Relaxed structures: Cmcm VB(010) on Ccce AuSn4(010)

5 cells of VB(010) on 1 of AuSn4(010), with [10-2] along [001]; the film is strained by −1.3% and −3.7% in the plane and +0.9% along its normal. The learned potential PET-MAD placed the film on the substrate, for up to three pairs of terminations. DFT then relaxed up to 6 Å on each side of the interface, with the rest of the substrate held and the rest of the film rigid, and the same atoms of each slab alone.

The interface (4 Au, 30 B, 16 Sn and 30 V atoms), relaxed in r2SCAN+rVV10:
80
Lattice="6.5157 0 0 0 6.5326 0 0 0 35.84" pbc="T T F"
Au 6.513 6.525 7.096
Sn 4.656 1.823 7.481
Sn 1.808 1.851 7.537
Sn 1.854 4.696 7.477
Sn 4.698 4.671 7.541
Sn 1.076 1.083 10.342
Sn 5.443 5.458 10.343
Sn 4.334 2.194 10.373
Sn 2.18 4.349 10.373
Au 3.258 0 11.896
Au 0 3.266 11.896
Sn 2.247 2.203 13.362
Sn 0.982 5.533 13.353
Sn 5.403 1.107 13.476
Sn 4.334 4.36 13.536
Sn 5.047 0.251 16.33
Sn 2.471 1.81 16.313
Sn 6.244 3.007 16.256
Sn 1.319 5.516 16.291
Au 3.803 4.29 16.397
V 0.53 1.016 18.319
V 4.437 2.327 18.363
V 1.837 3.636 18.362
V 5.754 4.937 18.363
V 3.133 6.243 18.353
B 5.092 0.368 19.104
B 2.48 1.669 19.1
B 6.394 2.971 19.098
B 3.791 4.289 19.119
B 1.186 5.596 19.106
B 3.787 1.019 20.047
B 1.179 2.322 20.044
B 6.396 6.25 20.046
B 5.094 3.63 20.052
B 2.485 4.938 20.057
V 1.833 0.366 20.76
V 5.744 1.673 20.761
V 3.136 2.977 20.763
V 0.529 4.284 20.759
V 4.442 5.593 20.765
V 3.787 1.019 22.407
V 1.181 2.325 22.408
V 5.091 3.631 22.409
V 2.485 4.938 22.409
V 6.394 6.244 22.407
B 1.833 0.365 23.102
B 5.742 1.671 23.102
B 3.136 2.978 23.102
B 0.53 4.284 23.102
B 4.439 5.591 23.102
B 0.529 1.018 24.1
B 4.439 2.325 24.1
B 1.833 3.631 24.1
B 5.742 4.938 24.1
B 3.136 6.244 24.1
V 5.091 0.366 24.794
V 2.485 1.672 24.794
V 6.394 2.979 24.794
V 3.788 4.285 24.794
V 1.181 5.592 24.794
V 0.531 1.019 26.418
V 4.441 2.326 26.418
V 1.835 3.632 26.418
V 5.744 4.939 26.418
V 3.138 6.245 26.418
B 5.091 0.366 27.136
B 2.485 1.672 27.136
B 6.395 2.979 27.136
B 3.788 4.285 27.136
B 1.182 5.592 27.136
B 3.789 1.018 28.126
B 1.182 2.324 28.126
B 5.092 3.631 28.126
B 2.486 4.937 28.126
B 6.395 6.244 28.126
V 1.833 0.366 28.75
V 5.742 1.673 28.75
V 3.136 2.979 28.75
V 0.53 4.286 28.75
V 4.439 5.593 28.75

The strained slab of Cmcm VB(010) alone (30 B and 30 V atoms), relaxed in r2SCAN+rVV10:
60
Lattice="6.5157 0 0 0 6.5326 0 0 0 24" pbc="T T F"
V 0.514 1.008 6.798
V 4.421 2.315 6.798
V 1.817 3.621 6.798
V 5.725 4.928 6.798
V 3.119 6.235 6.798
B 5.074 0.355 7.466
B 2.468 1.662 7.467
B 6.377 2.968 7.466
B 3.771 4.275 7.467
B 1.165 5.581 7.466
B 3.771 1.008 8.441
B 1.165 2.315 8.441
B 5.074 3.622 8.441
B 2.468 4.928 8.441
B 6.377 6.235 8.441
V 1.816 0.355 9.156
V 5.726 1.662 9.155
V 3.119 2.968 9.156
V 0.513 4.275 9.155
V 4.423 5.581 9.156
V 3.771 1.009 10.81
V 1.165 2.315 10.81
V 5.074 3.622 10.81
V 2.468 4.928 10.81
V 6.377 6.235 10.81
B 1.816 0.355 11.502
B 5.726 1.662 11.502
B 3.119 2.968 11.502
B 0.513 4.275 11.502
B 4.422 5.581 11.502
B 0.513 1.009 12.499
B 4.422 2.315 12.499
B 1.816 3.622 12.499
B 5.725 4.928 12.499
B 3.119 6.235 12.499
V 5.074 0.356 13.193
V 2.468 1.663 13.193
V 6.377 2.969 13.193
V 3.771 4.276 13.193
V 1.165 5.582 13.193
V 0.515 1.01 14.817
V 4.424 2.316 14.817
V 1.818 3.623 14.817
V 5.728 4.929 14.817
V 3.121 6.236 14.817
B 5.075 0.356 15.535
B 2.469 1.663 15.535
B 6.378 2.969 15.535
B 3.772 4.276 15.535
B 1.165 5.582 15.535
B 3.772 1.008 16.525
B 1.166 2.315 16.525
B 5.075 3.621 16.525
B 2.469 4.928 16.525
B 6.378 6.234 16.525
V 1.816 0.357 17.15
V 5.726 1.663 17.15
V 3.12 2.97 17.15
V 0.513 4.276 17.15
V 4.423 5.583 17.15
